Relaxed crystal structures

YMn4Ni8 (P6/mmm), relaxed in r2SCAN:
{"group": "P6/mmm", "cell": {"a": 4.798, "c": 8.383}, "sites": [["Y", "1a", 0, 0, 0], ["Ni", "6i", 0.5, 0, 0.2382], ["Ni", "2c", "1/3", "2/3", 0], ["Mn", "2d", "1/3", "2/3", 0.5], ["Mn", "2e", 0, 0, 0.355]]}
